Relaxed structures: F-43m GaAs(110) on I4/mmm Dy2O2Te(103)

3 cells of GaAs(110) on 2 of Dy2O2Te(103), with [1-10] along [010]; the film is strained by +0.4% and −2.4% in the plane and +0.4% along its normal. The learned potential PET-MAD placed the film on the substrate, for up to three pairs of terminations. DFT then relaxed up to 6 Å on each side of the interface, with the rest of the substrate held and the rest of the film rigid, and the same atoms of each slab alone.

The interface (36 As, 32 Dy, 36 Ga, 32 O and 16 Te atoms), relaxed in r2SCAN+rVV10:
152
Lattice="3.8985 0 0 0 17.0228 0 0 0 60.48" pbc="T T F"
O 1.951 6.576 7.431
O 0.001 15.087 7.431
Te 3.891 1.752 8.092
Dy 3.896 7.363 8.149
Te 1.942 10.263 8.092
Dy 1.946 15.874 8.149
Dy 1.947 4.472 8.214
Dy 3.897 12.984 8.214
O 3.898 5.288 8.873
O 1.948 13.799 8.873
O 1.949 4.005 10.332
O 0 12.516 10.332
Dy 1.948 1.834 10.895
Te 1.951 7.575 10.935
Dy 3.897 10.346 10.895
Te 0.002 16.087 10.935
Dy 3.897 4.767 11.077
Dy 1.948 13.278 11.077
O 0 2.636 11.685
O 1.949 11.148 11.685
O 1.949 1.295 13.086
O 0 9.806 13.086
Dy 0 2.084 13.832
Te 1.949 4.881 13.795
Dy 0 7.679 13.757
Dy 1.949 10.595 13.832
Te 0 13.392 13.795
Dy 1.949 16.19 13.757
O 1.949 8.467 14.503
O 0 16.979 14.503
O 0 7.128 15.919
O 1.949 15.639 15.919
Te 1.949 2.203 16.627
Dy 0 5 16.59
Te 0 10.714 16.627
Dy 1.949 13.511 16.59
Dy 1.949 7.917 16.665
Dy 0 16.428 16.665
O 1.949 5.789 17.335
O 0 14.3 17.335
O 0 4.449 18.752
O 1.949 12.961 18.752
Dy 0 2.321 19.422
Dy 1.949 10.833 19.422
Dy 1.949 5.238 19.497
Te 0 8.036 19.46
Dy 0 13.749 19.497
Te 1.949 16.547 19.46
O 1.949 3.11 20.168
O 0 11.621 20.168
O 0 1.771 21.584
O 1.949 10.282 21.584
Dy 1.949 2.559 22.33
Te 0 5.357 22.293
Dy 1.949 8.154 22.255
Dy 0 11.071 22.33
Te 1.949 13.868 22.293
Dy 0 16.666 22.255
O 1.949 0.432 23.001
O 0 8.943 23.001
O 1.941 7.583 24.371
O 0.007 16.111 24.452
Dy 1.912 5.468 25.064
Dy 3.895 8.376 25.142
Te 1.937 11.235 25.097
Dy 0.025 13.974 25.097
Te 0.077 2.627 25.22
Dy 1.959 16.907 25.191
O 3.863 6.253 25.748
O 1.964 14.75 25.88
O 1.863 5.096 27.259
O 0.07 13.304 27.261
Te 2.109 8.609 27.762
Dy 0.168 11.154 27.822
Dy 3.825 5.907 27.93
Dy 2.021 14.11 28.017
Dy 1.791 3.041 28.098
Te 3.335 16.936 28.194
O 3.735 3.865 28.646
O 2.141 11.814 28.752
As 0.523 7.388 30.648
Ga 2.331 12.123 30.708
As 0.409 13.569 30.651
As 1.029 1.964 30.785
Ga 2.968 0.567 30.868
Ga 2.481 6.244 31.433
As 2.506 10.406 32.541
Ga 0.562 8.934 32.615
Ga 0.67 14.623 32.811
As 2.651 16.043 32.765
Ga 0.802 3.121 32.852
As 2.721 4.528 33.003
As 0.674 7.587 34.716
Ga 2.602 11.704 34.707
Ga 2.604 0.369 34.78
As 0.656 1.778 34.847
Ga 2.638 6.13 34.837
As 0.663 13.155 34.758
Ga 0.665 3.226 36.779
As 2.615 4.666 36.779
Ga 0.665 8.9 36.779
As 2.615 10.34 36.779
Ga 0.665 14.575 36.779
As 2.615 16.014 36.779
Ga 2.615 0.389 38.784
As 0.665 1.829 38.784
Ga 2.615 6.063 38.784
As 0.665 7.503 38.784
Ga 2.615 11.738 38.784
As 0.665 13.177 38.784
Ga 0.665 3.226 40.789
As 2.615 4.666 40.789
Ga 0.665 8.9 40.789
As 2.615 10.34 40.789
Ga 0.665 14.575 40.789
As 2.615 16.014 40.789
Ga 2.615 0.389 42.794
As 0.665 1.829 42.794
Ga 2.615 6.063 42.794
As 0.665 7.503 42.794
Ga 2.615 11.738 42.794
As 0.665 13.177 42.794
Ga 0.665 3.226 44.799
As 2.615 4.666 44.799
Ga 0.665 8.9 44.799
As 2.615 10.34 44.799
Ga 0.665 14.575 44.799
As 2.615 16.014 44.799
Ga 2.615 0.389 46.804
As 0.665 1.829 46.804
Ga 2.615 6.063 46.804
As 0.665 7.503 46.804
Ga 2.615 11.738 46.804
As 0.665 13.177 46.804
Ga 0.668 3.243 48.788
As 2.617 4.693 48.826
Ga 0.668 8.918 48.788
As 2.617 10.367 48.826
Ga 0.668 14.592 48.788
As 2.617 16.042 48.826
As 0.67 1.82 50.788
As 0.67 7.495 50.788
As 0.67 13.169 50.788
Ga 2.62 0.374 50.902
Ga 2.62 6.048 50.902
Ga 2.62 11.723 50.902
Ga 0.663 3.635 52.375
Ga 0.663 9.309 52.375
Ga 0.663 14.983 52.375
As 2.613 4.848 53.064
As 2.613 10.523 53.064
As 2.613 16.197 53.064

The strained slab of F-43m GaAs(110) alone (36 As and 36 Ga atoms), relaxed in r2SCAN+rVV10:
72
Lattice="3.8985 0 0 0 17.0228 0 0 0 35.84" pbc="T T F"
As 0.665 2.022 6.648
As 0.664 7.696 6.65
As 0.664 13.371 6.649
Ga 2.613 0.808 7.335
Ga 2.613 6.483 7.337
Ga 2.613 12.158 7.335
Ga 0.672 3.221 8.809
Ga 0.671 8.895 8.809
Ga 0.671 14.569 8.81
As 2.62 4.668 8.922
As 2.619 10.342 8.921
As 2.62 16.016 8.921
Ga 2.617 0.412 10.923
As 0.667 1.862 10.885
Ga 2.617 6.087 10.923
As 0.668 7.537 10.885
Ga 2.617 11.761 10.923
As 0.667 13.21 10.885
Ga 0.666 3.235 12.907
As 2.615 4.674 12.907
Ga 0.666 8.909 12.907
As 2.615 10.348 12.907
Ga 0.666 14.583 12.907
As 2.615 16.023 12.907
Ga 2.615 0.397 14.912
As 0.666 1.837 14.912
Ga 2.615 6.072 14.912
As 0.666 7.511 14.912
Ga 2.615 11.746 14.912
As 0.666 13.186 14.912
Ga 0.666 3.235 16.917
As 2.615 4.674 16.917
Ga 0.666 8.909 16.917
As 2.615 10.348 16.917
Ga 0.666 14.583 16.917
As 2.615 16.023 16.917
Ga 2.615 0.397 18.922
As 0.666 1.837 18.922
Ga 2.615 6.072 18.922
As 0.666 7.511 18.922
Ga 2.615 11.746 18.922
As 0.666 13.186 18.922
Ga 0.666 3.235 20.927
As 2.615 4.674 20.927
Ga 0.666 8.909 20.927
As 2.615 10.348 20.927
Ga 0.666 14.583 20.927
As 2.615 16.023 20.927
Ga 2.615 0.397 22.932
As 0.666 1.837 22.932
Ga 2.615 6.072 22.932
As 0.666 7.511 22.932
Ga 2.615 11.746 22.932
As 0.666 13.186 22.932
Ga 0.668 3.252 24.917
Ga 0.668 8.926 24.917
Ga 0.668 14.6 24.917
As 2.617 4.701 24.954
As 2.617 10.376 24.954
As 2.617 16.05 24.954
As 0.671 1.829 26.916
As 0.671 7.503 26.916
As 0.671 13.177 26.916
Ga 2.621 0.382 27.031
Ga 2.621 6.057 27.031
Ga 2.621 11.731 27.031
Ga 0.664 3.643 28.504
Ga 0.664 9.318 28.504
Ga 0.664 14.992 28.504
As 2.614 4.857 29.192
As 2.614 10.531 29.192
As 2.614 16.205 29.192
